Relaxed surfaces of YZr6N8 (Fm-3m)

Miller indices refer to the conventional cell with roughly a = 9.2 Å. A slab's termination, or an adsorbate's site, needn't be the most stable one. Unless it was free, the lattice is the bulk crystal's, which may come from another functional.

A (100) slab (24 N, 3 Y and 18 Zr atoms), relaxed in r2SCAN with the first 15 atoms held:
45
Lattice="6.4818 0 0 0 6.4818 0 0 0 26.7783" pbc="T T F"
N 3.241 3.241 12.233
N 0 0 12.273
N 3.241 0 12.253
Zr 1.62 1.62 12.253
Zr 4.861 1.62 12.253
N 0 3.241 12.253
Zr 1.62 4.861 12.253
Zr 4.861 4.861 12.253
Y 0 0 14.545
Zr 3.241 0 14.545
N 1.606 1.606 14.545
N 4.876 1.606 14.545
Zr 0 3.241 14.545
N 1.606 4.876 14.545
N 4.876 4.876 14.545
N 0 0 7.439
N 3.241 3.241 7.588
N 3.241 0 7.69
N 0 3.241 7.69
Zr 1.583 1.583 7.793
Zr 4.899 1.583 7.793
Zr 1.583 4.899 7.793
Zr 4.899 4.899 7.793
N 1.625 1.625 9.88
N 4.857 1.625 9.88
N 1.625 4.857 9.88
N 4.857 4.857 9.88
Zr 3.241 0 9.98
Zr 0 3.241 9.98
Y 3.241 3.241 9.968
N 0 0 16.791
N 3.241 0 16.908
Zr 1.632 1.632 16.873
Zr 4.85 1.632 16.873
N 0 3.241 16.908
Zr 1.632 4.85 16.873
Zr 4.85 4.85 16.873
N 3.241 3.241 16.957
Zr 3.241 0 19.047
N 1.661 1.661 19.027
N 4.821 1.661 19.027
Zr 0 3.241 19.047
N 1.661 4.821 19.027
N 4.821 4.821 19.027
Y 3.241 3.241 19.349
